Relaxed structures from a DFT study of atomic H adsorbed on Rh(111) precovered with 12.7 H per nm²

They can include metastable forms and reference structures, such as a clean host or a free molecule. Learned potentials proposed many of the starting structures, and made any amorphous part.

A slab (H20Rh100), relaxed in rev-vdW-DF2 with the first 50 atoms held:
120
Lattice="13.4753 0 0 -6.7377 11.67 0 0 0 22.5" pbc="T T F"
Rh 0 1.556 6
Rh 2.695 1.556 6
Rh 5.39 1.556 6
Rh 8.085 1.556 6
Rh 10.78 1.556 6
Rh -1.347 3.89 6
Rh 1.348 3.89 6
Rh 4.043 3.89 6
Rh 6.738 3.89 6
Rh 9.433 3.89 6
Rh -2.695 6.224 6
Rh 0 6.224 6
Rh 2.695 6.224 6
Rh 5.39 6.224 6
Rh 8.085 6.224 6
Rh -4.043 8.558 6
Rh -1.347 8.558 6
Rh 1.348 8.558 6
Rh 4.043 8.558 6
Rh 6.738 8.558 6
Rh -5.39 10.892 6
Rh -2.695 10.892 6
Rh 0 10.892 6
Rh 2.695 10.892 6
Rh 5.39 10.892 6
Rh 1.348 0.778 8.2
Rh 4.043 0.778 8.2
Rh 6.738 0.778 8.2
Rh 9.433 0.778 8.2
Rh 12.128 0.778 8.2
Rh 0 3.112 8.2
Rh 2.695 3.112 8.2
Rh 5.39 3.112 8.2
Rh 8.085 3.112 8.2
Rh 10.78 3.112 8.2
Rh -1.347 5.446 8.2
Rh 1.348 5.446 8.2
Rh 4.043 5.446 8.2
Rh 6.738 5.446 8.2
Rh 9.433 5.446 8.2
Rh -2.695 7.78 8.2
Rh 0 7.78 8.2
Rh 2.695 7.78 8.2
Rh 5.39 7.78 8.2
Rh 8.085 7.78 8.2
Rh -4.043 10.114 8.2
Rh -1.347 10.114 8.2
Rh 1.348 10.114 8.2
Rh 4.043 10.114 8.2
Rh 6.738 10.114 8.2
Rh 0 0 10.362
Rh 2.694 0.002 10.363
Rh 5.389 0 10.363
Rh 8.086 -0.001 10.364
Rh 10.778 -0.001 10.363
Rh -1.348 2.335 10.363
Rh 1.349 2.334 10.369
Rh 4.041 2.335 10.369
Rh 6.737 2.336 10.363
Rh 9.432 2.336 10.369
Rh 0.001 4.669 10.364
Rh 2.694 4.669 10.363
Rh 5.391 4.668 10.364
Rh 8.085 4.67 10.372
Rh 10.777 4.669 10.364
Rh -1.348 7.003 10.362
Rh 1.347 7.004 10.37
Rh 4.042 7.004 10.364
Rh 6.739 7.002 10.372
Rh 9.43 7.001 10.37
Rh -2.695 9.335 10.363
Rh 0.002 9.335 10.37
Rh 2.694 9.335 10.372
Rh 5.389 9.334 10.371
Rh 8.083 9.335 10.363
Rh -0.036 1.544 12.576
Rh 5.407 1.541 12.575
Rh 8.052 1.548 12.571
Rh 10.801 1.547 12.574
Rh 2.69 1.552 12.605
Rh -1.353 3.91 12.568
Rh 1.341 3.904 12.596
Rh 4.031 3.921 12.571
Rh 6.719 3.887 12.596
Rh 9.436 3.895 12.602
Rh -2.678 6.212 12.571
Rh -0.035 6.215 12.571
Rh 2.712 6.214 12.573
Rh 5.358 6.213 12.57
Rh 8.082 6.233 12.61
Rh -4.052 8.593 12.569
Rh -1.365 8.556 12.598
Rh 1.335 8.559 12.607
Rh 4.037 8.552 12.598
Rh 6.741 8.57 12.605
Rh -5.382 10.891 12.565
Rh -2.718 10.889 12.565
Rh -0.01 10.928 12.573
Rh 2.688 10.909 12.598
Rh 5.383 10.93 12.571
H 1.337 0.772 13.559
H 4.041 0.766 13.562
H 9.426 0.782 13.559
H -0.017 3.121 13.553
H 2.687 3.13 13.564
H 5.382 3.115 13.558
H 8.066 3.107 13.56
H 10.79 3.115 13.561
H 1.334 5.443 13.558
H 6.714 5.444 13.563
H 9.441 5.44 13.572
H -2.7 7.794 13.558
H -0.027 7.774 13.569
H 2.697 7.777 13.57
H 5.377 7.777 13.564
H 8.083 7.808 13.576
H -1.37 10.126 13.552
H 1.332 10.133 13.564
H 4.041 10.133 13.557
H 6.737 10.134 13.558

A slab (H20Rh100), relaxed in rev-vdW-DF2 with the first 50 atoms held:
120
Lattice="13.4753 0 0 -6.7377 11.67 0 0 0 22.5" pbc="T T F"
Rh 0 1.556 6
Rh 2.695 1.556 6
Rh 5.39 1.556 6
Rh 8.085 1.556 6
Rh 10.78 1.556 6
Rh -1.347 3.89 6
Rh 1.348 3.89 6
Rh 4.043 3.89 6
Rh 6.738 3.89 6
Rh 9.433 3.89 6
Rh -2.695 6.224 6
Rh 0 6.224 6
Rh 2.695 6.224 6
Rh 5.39 6.224 6
Rh 8.085 6.224 6
Rh -4.043 8.558 6
Rh -1.347 8.558 6
Rh 1.348 8.558 6
Rh 4.043 8.558 6
Rh 6.738 8.558 6
Rh -5.39 10.892 6
Rh -2.695 10.892 6
Rh 0 10.892 6
Rh 2.695 10.892 6
Rh 5.39 10.892 6
Rh 1.348 0.778 8.2
Rh 4.043 0.778 8.2
Rh 6.738 0.778 8.2
Rh 9.433 0.778 8.2
Rh 12.128 0.778 8.2
Rh 0 3.112 8.2
Rh 2.695 3.112 8.2
Rh 5.39 3.112 8.2
Rh 8.085 3.112 8.2
Rh 10.78 3.112 8.2
Rh -1.347 5.446 8.2
Rh 1.348 5.446 8.2
Rh 4.043 5.446 8.2
Rh 6.738 5.446 8.2
Rh 9.433 5.446 8.2
Rh -2.695 7.78 8.2
Rh 0 7.78 8.2
Rh 2.695 7.78 8.2
Rh 5.39 7.78 8.2
Rh 8.085 7.78 8.2
Rh -4.043 10.114 8.2
Rh -1.347 10.114 8.2
Rh 1.348 10.114 8.2
Rh 4.043 10.114 8.2
Rh 6.738 10.114 8.2
Rh 2.693 0 10.363
Rh 8.086 -0.001 10.364
Rh 10.779 0 10.363
Rh 13.474 0 10.363
Rh -1.349 2.336 10.363
Rh 1.346 2.335 10.367
Rh 4.04 2.336 10.362
Rh 6.739 2.337 10.362
Rh 9.433 2.337 10.37
Rh -0.002 4.669 10.364
Rh 2.695 4.67 10.363
Rh 5.39 4.67 10.372
Rh 8.085 4.667 10.371
Rh 10.778 4.669 10.374
Rh -4.042 7 10.363
Rh -1.349 7.003 10.372
Rh 1.346 7.004 10.364
Rh 4.043 7.004 10.371
Rh 6.736 7.001 10.365
Rh -2.694 9.333 10.368
Rh -0.001 9.334 10.372
Rh 2.695 9.335 10.372
Rh 5.388 9.335 10.369
Rh 8.084 9.336 10.363
Rh -1.349 11.668 10.353
Rh 5.38 1.53 12.539
Rh -0.028 1.546 12.575
Rh 2.71 1.549 12.573
Rh 8.05 1.549 12.574
Rh 10.801 1.546 12.571
Rh -1.344 3.888 12.595
Rh 1.34 3.92 12.576
Rh 4.022 3.884 12.598
Rh 6.728 3.875 12.602
Rh 9.422 3.888 12.607
Rh -2.713 6.238 12.602
Rh 0.018 6.214 12.568
Rh 2.664 6.213 12.57
Rh 5.392 6.234 12.599
Rh 8.078 6.256 12.571
Rh 6.755 8.55 12.571
Rh -4.075 8.552 12.57
Rh -1.359 8.569 12.613
Rh 1.338 8.551 12.601
Rh 4.04 8.566 12.607
Rh -5.396 10.898 12.591
Rh -2.693 10.935 12.569
Rh -0.019 10.935 12.565
Rh 2.686 10.909 12.594
Rh 5.383 10.926 12.573
H -4.055 10.129 13.547
H 1.33 10.139 13.549
H 1.344 0.771 13.556
H 9.42 0.778 13.557
H -0.011 3.119 13.562
H 2.689 3.118 13.565
H 5.374 3.092 13.556
H 8.064 3.1 13.578
H 10.789 3.106 13.565
H -1.341 5.446 13.555
H 4.024 5.441 13.557
H 6.727 5.456 13.562
H 9.421 5.46 13.57
H -2.724 7.79 13.576
H -0.002 7.775 13.572
H 2.681 7.781 13.57
H 5.403 7.783 13.573
H 4.033 10.139 13.567
H 6.741 10.123 13.553
H -1.356 10.158 13.562

A slab (H20Rh100), relaxed in rev-vdW-DF2 with the first 50 atoms held:
120
Lattice="13.4753 0 0 -6.7377 11.67 0 0 0 22.5" pbc="T T F"
Rh 0 1.556 6
Rh 2.695 1.556 6
Rh 5.39 1.556 6
Rh 8.085 1.556 6
Rh 10.78 1.556 6
Rh -1.347 3.89 6
Rh 1.348 3.89 6
Rh 4.043 3.89 6
Rh 6.738 3.89 6
Rh 9.433 3.89 6
Rh -2.695 6.224 6
Rh 0 6.224 6
Rh 2.695 6.224 6
Rh 5.39 6.224 6
Rh 8.085 6.224 6
Rh -4.043 8.558 6
Rh -1.347 8.558 6
Rh 1.348 8.558 6
Rh 4.043 8.558 6
Rh 6.738 8.558 6
Rh -5.39 10.892 6
Rh -2.695 10.892 6
Rh 0 10.892 6
Rh 2.695 10.892 6
Rh 5.39 10.892 6
Rh 1.348 0.778 8.2
Rh 4.043 0.778 8.2
Rh 6.738 0.778 8.2
Rh 9.433 0.778 8.2
Rh 12.128 0.778 8.2
Rh 0 3.112 8.2
Rh 2.695 3.112 8.2
Rh 5.39 3.112 8.2
Rh 8.085 3.112 8.2
Rh 10.78 3.112 8.2
Rh -1.347 5.446 8.2
Rh 1.348 5.446 8.2
Rh 4.043 5.446 8.2
Rh 6.738 5.446 8.2
Rh 9.433 5.446 8.2
Rh -2.695 7.78 8.2
Rh 0 7.78 8.2
Rh 2.695 7.78 8.2
Rh 5.39 7.78 8.2
Rh 8.085 7.78 8.2
Rh -4.043 10.114 8.2
Rh -1.347 10.114 8.2
Rh 1.348 10.114 8.2
Rh 4.043 10.114 8.2
Rh 6.738 10.114 8.2
Rh -0.001 0.002 10.373
Rh 2.692 0 10.362
Rh 5.39 0.001 10.363
Rh 8.085 0.001 10.363
Rh 10.782 0.001 10.363
Rh -1.346 2.335 10.371
Rh 1.344 2.334 10.372
Rh 4.042 2.335 10.362
Rh 6.738 2.335 10.369
Rh 9.433 2.336 10.364
Rh -2.695 4.667 10.372
Rh -0.002 4.666 10.371
Rh 2.692 4.667 10.363
Rh 5.391 4.667 10.362
Rh 8.086 4.667 10.37
Rh -4.043 7.001 10.364
Rh -1.349 7.001 10.364
Rh 1.347 7.002 10.362
Rh 4.042 7.005 10.363
Rh 6.737 7.002 10.362
Rh -5.392 9.338 10.362
Rh -2.695 9.336 10.369
Rh 0 9.336 10.363
Rh 2.696 9.336 10.369
Rh 5.389 9.338 10.37
Rh 2.719 1.544 12.57
Rh 5.356 1.547 12.576
Rh 8.099 1.546 12.569
Rh 10.748 1.545 12.573
Rh -0.005 1.563 12.604
Rh -1.351 3.896 12.602
Rh 1.351 3.901 12.604
Rh 4.036 3.912 12.563
Rh 6.719 3.897 12.605
Rh 9.42 3.883 12.599
Rh -2.703 6.242 12.596
Rh 2.704 6.221 12.562
Rh 5.369 6.22 12.565
Rh -0.005 6.263 12.574
Rh 8.075 6.259 12.572
Rh -4.074 8.55 12.575
Rh 1.314 8.546 12.575
Rh 6.757 8.544 12.569
Rh -1.33 8.551 12.573
Rh 4.032 8.551 12.608
Rh -5.386 10.888 12.596
Rh -2.701 10.923 12.574
Rh -0.007 10.896 12.594
Rh 2.685 10.922 12.571
Rh 5.37 10.897 12.598
H 1.357 0.776 13.561
H 6.728 0.775 13.553
H 12.108 0.775 13.568
H -0.003 3.121 13.581
H 2.707 3.122 13.557
H 5.362 3.125 13.562
H 8.082 3.103 13.568
H 10.759 3.113 13.567
H -1.355 5.47 13.562
H 1.356 5.465 13.559
H 6.714 5.459 13.559
H 9.418 5.466 13.556
H -2.704 7.783 13.561
H 2.683 7.765 13.562
H 5.386 7.769 13.558
H -4.054 10.12 13.562
H -1.346 10.124 13.556
H 1.331 10.121 13.554
H 4.024 10.13 13.569
H 6.739 10.105 13.554

A slab (H20Rh100), relaxed in rev-vdW-DF2 with the first 50 atoms held:
120
Lattice="13.4753 0 0 -6.7377 11.67 0 0 0 22.5" pbc="T T F"
Rh 0 1.556 6
Rh 2.695 1.556 6
Rh 5.39 1.556 6
Rh 8.085 1.556 6
Rh 10.78 1.556 6
Rh -1.347 3.89 6
Rh 1.348 3.89 6
Rh 4.043 3.89 6
Rh 6.738 3.89 6
Rh 9.433 3.89 6
Rh -2.695 6.224 6
Rh 0 6.224 6
Rh 2.695 6.224 6
Rh 5.39 6.224 6
Rh 8.085 6.224 6
Rh -4.043 8.558 6
Rh -1.347 8.558 6
Rh 1.348 8.558 6
Rh 4.043 8.558 6
Rh 6.738 8.558 6
Rh -5.39 10.892 6
Rh -2.695 10.892 6
Rh 0 10.892 6
Rh 2.695 10.892 6
Rh 5.39 10.892 6
Rh 1.348 0.778 8.2
Rh 4.043 0.778 8.2
Rh 6.738 0.778 8.2
Rh 9.433 0.778 8.2
Rh 12.128 0.778 8.2
Rh 0 3.112 8.2
Rh 2.695 3.112 8.2
Rh 5.39 3.112 8.2
Rh 8.085 3.112 8.2
Rh 10.78 3.112 8.2
Rh -1.347 5.446 8.2
Rh 1.348 5.446 8.2
Rh 4.043 5.446 8.2
Rh 6.738 5.446 8.2
Rh 9.433 5.446 8.2
Rh -2.695 7.78 8.2
Rh 0 7.78 8.2
Rh 2.695 7.78 8.2
Rh 5.39 7.78 8.2
Rh 8.085 7.78 8.2
Rh -4.043 10.114 8.2
Rh -1.347 10.114 8.2
Rh 1.348 10.114 8.2
Rh 4.043 10.114 8.2
Rh 6.738 10.114 8.2
Rh 0.003 0.003 10.362
Rh 2.694 0.002 10.375
Rh 5.387 0.001 10.363
Rh 8.082 0.003 10.36
Rh 10.779 0.004 10.353
Rh -1.347 2.338 10.364
Rh 1.35 2.336 10.371
Rh 4.04 2.336 10.374
Rh 6.736 2.337 10.364
Rh 9.431 2.338 10.369
Rh 0 4.667 10.372
Rh 2.695 4.665 10.371
Rh 5.389 4.668 10.375
Rh 8.084 4.669 10.372
Rh 10.778 4.668 10.371
Rh -1.349 7.001 10.363
Rh 1.345 6.999 10.363
Rh 4.042 6.998 10.362
Rh 6.737 7.002 10.374
Rh 9.429 7.002 10.363
Rh -2.698 9.338 10.363
Rh -0.002 9.336 10.367
Rh 2.691 9.335 10.352
Rh 5.392 9.335 10.362
Rh 8.083 9.337 10.372
Rh 4.007 8.58 12.542
Rh 5.354 10.911 12.541
Rh -0.033 1.542 12.572
Rh 5.414 1.539 12.569
Rh 8.056 1.538 12.575
Rh 10.797 1.53 12.567
Rh 2.688 1.561 12.605
Rh -1.359 3.881 12.598
Rh 1.341 3.896 12.603
Rh 4.032 3.894 12.607
Rh 6.733 3.881 12.598
Rh 9.427 3.887 12.607
Rh -0.008 6.245 12.593
Rh 5.368 6.24 12.6
Rh 8.088 6.238 12.598
Rh -2.702 6.259 12.57
Rh 2.688 6.262 12.571
Rh -4.025 8.549 12.567
Rh -1.376 8.552 12.575
Rh 1.377 8.558 12.569
Rh 6.71 8.577 12.61
Rh -5.415 10.901 12.603
Rh -2.69 10.886 12.596
Rh 0 10.922 12.577
Rh 2.714 10.879 12.556
H 9.444 0.749 13.543
H 1.377 10.117 13.547
H 1.327 0.775 13.573
H 4.051 0.771 13.562
H -0.025 3.111 13.568
H 2.685 3.117 13.586
H 5.393 3.105 13.567
H 8.069 3.101 13.572
H 10.784 3.092 13.567
H -1.358 5.467 13.555
H 1.335 5.475 13.562
H 4.029 5.468 13.572
H 6.728 5.455 13.558
H 9.429 5.462 13.567
H -0.001 7.787 13.554
H 5.355 7.802 13.567
H 8.084 7.79 13.562
H -4.043 10.107 13.556
H -1.353 10.12 13.563
H 6.698 10.137 13.57

A slab (H21Rh100), relaxed in rev-vdW-DF2 with the first 50 atoms held:
121
Lattice="13.4753 0 0 -6.7377 11.67 0 0 0 22.5" pbc="T T F"
Rh 0 1.556 6
Rh 2.695 1.556 6
Rh 5.39 1.556 6
Rh 8.085 1.556 6
Rh 10.78 1.556 6
Rh -1.347 3.89 6
Rh 1.348 3.89 6
Rh 4.043 3.89 6
Rh 6.738 3.89 6
Rh 9.433 3.89 6
Rh -2.695 6.224 6
Rh 0 6.224 6
Rh 2.695 6.224 6
Rh 5.39 6.224 6
Rh 8.085 6.224 6
Rh -4.043 8.558 6
Rh -1.347 8.558 6
Rh 1.348 8.558 6
Rh 4.043 8.558 6
Rh 6.738 8.558 6
Rh -5.39 10.892 6
Rh -2.695 10.892 6
Rh 0 10.892 6
Rh 2.695 10.892 6
Rh 5.39 10.892 6
Rh 1.348 0.778 8.2
Rh 4.043 0.778 8.2
Rh 6.738 0.778 8.2
Rh 9.433 0.778 8.2
Rh 12.128 0.778 8.2
Rh 0 3.112 8.2
Rh 2.695 3.112 8.2
Rh 5.39 3.112 8.2
Rh 8.085 3.112 8.2
Rh 10.78 3.112 8.2
Rh -1.347 5.446 8.2
Rh 1.348 5.446 8.2
Rh 4.043 5.446 8.2
Rh 6.738 5.446 8.2
Rh 9.433 5.446 8.2
Rh -2.695 7.78 8.2
Rh 0 7.78 8.2
Rh 2.695 7.78 8.2
Rh 5.39 7.78 8.2
Rh 8.085 7.78 8.2
Rh -4.043 10.114 8.2
Rh -1.347 10.114 8.2
Rh 1.348 10.114 8.2
Rh 4.043 10.114 8.2
Rh 6.738 10.114 8.2
Rh 0 0 10.362
Rh 2.695 0.002 10.372
Rh 5.387 0 10.362
Rh 8.085 -0.001 10.363
Rh 10.779 0 10.361
Rh -1.349 2.336 10.362
Rh 1.349 2.333 10.369
Rh 4.041 2.335 10.37
Rh 6.736 2.336 10.362
Rh 9.432 2.336 10.369
Rh -0.002 4.669 10.363
Rh 2.696 4.668 10.362
Rh 5.39 4.668 10.372
Rh 8.085 4.667 10.37
Rh 10.778 4.669 10.371
Rh -4.042 7.001 10.362
Rh -1.349 7.003 10.37
Rh 1.347 7.005 10.363
Rh 4.043 7.003 10.37
Rh 6.736 7.001 10.364
Rh -5.39 9.337 10.363
Rh -2.694 9.336 10.37
Rh -0.001 9.335 10.371
Rh 2.695 9.335 10.37
Rh 5.388 9.335 10.368
Rh -0.033 1.545 12.571
Rh 5.406 1.546 12.568
Rh 8.052 1.548 12.573
Rh 10.8 1.547 12.57
Rh 2.682 1.565 12.608
Rh -1.345 3.888 12.594
Rh 1.339 3.923 12.572
Rh 4.021 3.9 12.599
Rh 6.731 3.881 12.598
Rh 9.424 3.888 12.607
Rh -2.713 6.236 12.601
Rh 0.017 6.213 12.565
Rh 2.663 6.216 12.57
Rh 5.393 6.237 12.6
Rh 8.078 6.256 12.57
Rh -4.077 8.549 12.568
Rh 6.754 8.548 12.571
Rh -1.356 8.562 12.609
Rh 1.338 8.55 12.602
Rh 4.04 8.566 12.605
Rh -5.41 10.891 12.594
Rh -2.692 10.901 12.601
Rh -0.008 10.926 12.568
Rh 2.688 10.91 12.593
Rh 5.38 10.926 12.572
H 1.322 0.772 13.566
H 4.042 0.781 13.568
H 9.422 0.779 13.557
H -0.013 3.121 13.558
H 2.677 3.136 13.575
H 5.386 3.111 13.56
H 8.065 3.103 13.575
H 10.789 3.107 13.565
H -1.34 5.443 13.555
H 4.025 5.449 13.562
H 6.73 5.459 13.562
H 9.421 5.46 13.569
H -2.723 7.787 13.572
H -0.001 7.77 13.571
H 2.68 7.782 13.569
H 5.401 7.783 13.574
H -4.066 10.111 13.555
H -1.349 10.132 13.572
H 1.338 10.136 13.555
H 4.03 10.139 13.566
H 6.734 10.12 13.557

A slab (H21Rh100), relaxed in rev-vdW-DF2 with the first 50 atoms held:
121
Lattice="13.4753 0 0 -6.7377 11.67 0 0 0 22.5" pbc="T T F"
Rh 0 1.556 6
Rh 2.695 1.556 6
Rh 5.39 1.556 6
Rh 8.085 1.556 6
Rh 10.78 1.556 6
Rh -1.347 3.89 6
Rh 1.348 3.89 6
Rh 4.043 3.89 6
Rh 6.738 3.89 6
Rh 9.433 3.89 6
Rh -2.695 6.224 6
Rh 0 6.224 6
Rh 2.695 6.224 6
Rh 5.39 6.224 6
Rh 8.085 6.224 6
Rh -4.043 8.558 6
Rh -1.347 8.558 6
Rh 1.348 8.558 6
Rh 4.043 8.558 6
Rh 6.738 8.558 6
Rh -5.39 10.892 6
Rh -2.695 10.892 6
Rh 0 10.892 6
Rh 2.695 10.892 6
Rh 5.39 10.892 6
Rh 1.348 0.778 8.2
Rh 4.043 0.778 8.2
Rh 6.738 0.778 8.2
Rh 9.433 0.778 8.2
Rh 12.128 0.778 8.2
Rh 0 3.112 8.2
Rh 2.695 3.112 8.2
Rh 5.39 3.112 8.2
Rh 8.085 3.112 8.2
Rh 10.78 3.112 8.2
Rh -1.347 5.446 8.2
Rh 1.348 5.446 8.2
Rh 4.043 5.446 8.2
Rh 6.738 5.446 8.2
Rh 9.433 5.446 8.2
Rh -2.695 7.78 8.2
Rh 0 7.78 8.2
Rh 2.695 7.78 8.2
Rh 5.39 7.78 8.2
Rh 8.085 7.78 8.2
Rh -4.043 10.114 8.2
Rh -1.347 10.114 8.2
Rh 1.348 10.114 8.2
Rh 4.043 10.114 8.2
Rh 6.738 10.114 8.2
Rh 0.001 0 10.363
Rh 2.695 0.002 10.371
Rh 5.387 0 10.362
Rh 8.085 -0.001 10.363
Rh 10.778 -0.001 10.362
Rh -1.348 2.335 10.362
Rh 1.35 2.335 10.37
Rh 4.04 2.336 10.37
Rh 6.736 2.336 10.362
Rh 9.431 2.335 10.368
Rh 0.003 4.669 10.363
Rh 2.696 4.669 10.372
Rh 5.388 4.668 10.372
Rh 8.084 4.667 10.369
Rh 10.778 4.668 10.361
Rh -4.043 7.002 10.361
Rh -1.347 7.005 10.361
Rh 1.349 7.003 10.371
Rh 4.041 7.002 10.373
Rh 6.734 7.001 10.363
Rh -5.391 9.338 10.362
Rh -2.694 9.337 10.369
Rh 0.001 9.335 10.371
Rh 2.695 9.334 10.371
Rh 5.387 9.335 10.369
Rh -0.038 1.545 12.572
Rh 5.408 1.544 12.569
Rh 8.054 1.549 12.57
Rh 10.801 1.549 12.573
Rh 2.684 1.562 12.604
Rh -1.359 3.911 12.565
Rh 1.326 3.898 12.601
Rh 4.032 3.892 12.601
Rh 6.735 3.881 12.598
Rh 9.435 3.897 12.605
Rh -2.69 6.219 12.563
Rh -0.038 6.214 12.566
Rh 2.686 6.232 12.606
Rh 5.397 6.235 12.599
Rh 8.082 6.26 12.572
Rh -4.078 8.545 12.57
Rh 6.756 8.548 12.571
Rh -1.358 8.55 12.604
Rh 1.337 8.563 12.606
Rh 4.039 8.57 12.604
Rh -5.409 10.89 12.596
Rh -2.693 10.898 12.598
Rh -0.009 10.926 12.567
Rh 2.688 10.913 12.597
Rh 5.38 10.928 12.571
H 1.32 0.775 13.564
H 4.045 0.775 13.567
H 9.423 0.784 13.559
H -0.031 3.121 13.558
H 2.678 3.119 13.578
H 5.393 3.106 13.566
H 8.072 3.107 13.569
H 10.789 3.12 13.562
H 1.31 5.445 13.568
H 4.039 5.45 13.572
H 6.741 5.461 13.562
H 9.436 5.46 13.559
H -2.713 7.771 13.558
H -0.027 7.771 13.572
H 2.69 7.795 13.582
H 5.402 7.785 13.57
H -4.062 10.106 13.556
H -1.352 10.129 13.565
H 1.332 10.141 13.562
H 4.036 10.142 13.567
H 6.733 10.121 13.558

A slab (H21Rh100), relaxed in rev-vdW-DF2 with the first 50 atoms held:
121
Lattice="13.4753 0 0 -6.7377 11.67 0 0 0 22.5" pbc="T T F"
Rh 0 1.556 6
Rh 2.695 1.556 6
Rh 5.39 1.556 6
Rh 8.085 1.556 6
Rh 10.78 1.556 6
Rh -1.347 3.89 6
Rh 1.348 3.89 6
Rh 4.043 3.89 6
Rh 6.738 3.89 6
Rh 9.433 3.89 6
Rh -2.695 6.224 6
Rh 0 6.224 6
Rh 2.695 6.224 6
Rh 5.39 6.224 6
Rh 8.085 6.224 6
Rh -4.043 8.558 6
Rh -1.347 8.558 6
Rh 1.348 8.558 6
Rh 4.043 8.558 6
Rh 6.738 8.558 6
Rh -5.39 10.892 6
Rh -2.695 10.892 6
Rh 0 10.892 6
Rh 2.695 10.892 6
Rh 5.39 10.892 6
Rh 1.348 0.778 8.2
Rh 4.043 0.778 8.2
Rh 6.738 0.778 8.2
Rh 9.433 0.778 8.2
Rh 12.128 0.778 8.2
Rh 0 3.112 8.2
Rh 2.695 3.112 8.2
Rh 5.39 3.112 8.2
Rh 8.085 3.112 8.2
Rh 10.78 3.112 8.2
Rh -1.347 5.446 8.2
Rh 1.348 5.446 8.2
Rh 4.043 5.446 8.2
Rh 6.738 5.446 8.2
Rh 9.433 5.446 8.2
Rh -2.695 7.78 8.2
Rh 0 7.78 8.2
Rh 2.695 7.78 8.2
Rh 5.39 7.78 8.2
Rh 8.085 7.78 8.2
Rh -4.043 10.114 8.2
Rh -1.347 10.114 8.2
Rh 1.348 10.114 8.2
Rh 4.043 10.114 8.2
Rh 6.738 10.114 8.2
Rh -0.002 0.002 10.372
Rh 2.694 0.002 10.372
Rh 5.388 -0.001 10.363
Rh 8.087 -0.001 10.365
Rh 10.781 0.001 10.372
Rh 1.346 2.332 10.37
Rh 4.039 2.333 10.368
Rh 6.737 2.333 10.36
Rh 9.435 2.334 10.37
Rh 12.126 2.333 10.373
Rh -2.695 4.668 10.372
Rh -0.004 4.668 10.364
Rh 2.694 4.668 10.362
Rh 5.386 4.668 10.361
Rh 8.086 4.667 10.361
Rh -4.04 7.003 10.361
Rh -1.349 7.003 10.371
Rh 1.346 7.005 10.363
Rh 4.04 7.005 10.367
Rh 6.734 7.005 10.352
Rh -5.391 9.341 10.363
Rh -2.693 9.337 10.369
Rh -0.001 9.335 10.372
Rh 2.696 9.336 10.372
Rh 5.386 9.34 10.369
Rh 8.049 6.241 12.539
Rh 8.046 1.549 12.572
Rh -0.005 1.56 12.603
Rh 2.689 1.566 12.602
Rh 5.41 1.551 12.568
Rh 10.769 1.565 12.602
Rh -1.348 3.904 12.596
Rh 1.342 3.926 12.569
Rh 4.037 3.908 12.595
Rh 6.729 3.911 12.564
Rh 9.408 3.902 12.602
Rh -2.72 6.239 12.605
Rh 0.018 6.214 12.567
Rh 2.666 6.215 12.571
Rh 5.421 6.217 12.564
Rh -4.074 8.545 12.567
Rh 1.339 8.546 12.603
Rh 6.757 8.531 12.564
Rh -1.357 8.562 12.607
Rh 4.04 8.555 12.606
Rh -5.397 10.882 12.595
Rh -2.69 10.903 12.601
Rh -0.009 10.927 12.567
Rh 2.676 10.902 12.598
Rh 5.381 10.891 12.601
H 1.343 0.777 13.573
H 4.05 0.788 13.567
H 9.4 0.785 13.568
H 12.117 0.784 13.578
H -0.003 3.137 13.566
H 2.685 3.142 13.565
H 5.396 3.128 13.551
H 8.054 3.122 13.561
H 10.768 3.128 13.569
H 4.047 5.447 13.552
H -1.347 5.451 13.561
H 9.393 5.463 13.563
H -2.726 7.787 13.576
H -0.001 7.769 13.572
H 2.681 7.772 13.574
H 5.42 7.759 13.56
H -4.062 10.105 13.56
H -1.347 10.133 13.572
H 1.33 10.131 13.561
H 4.027 10.114 13.575
H 6.742 10.093 13.56
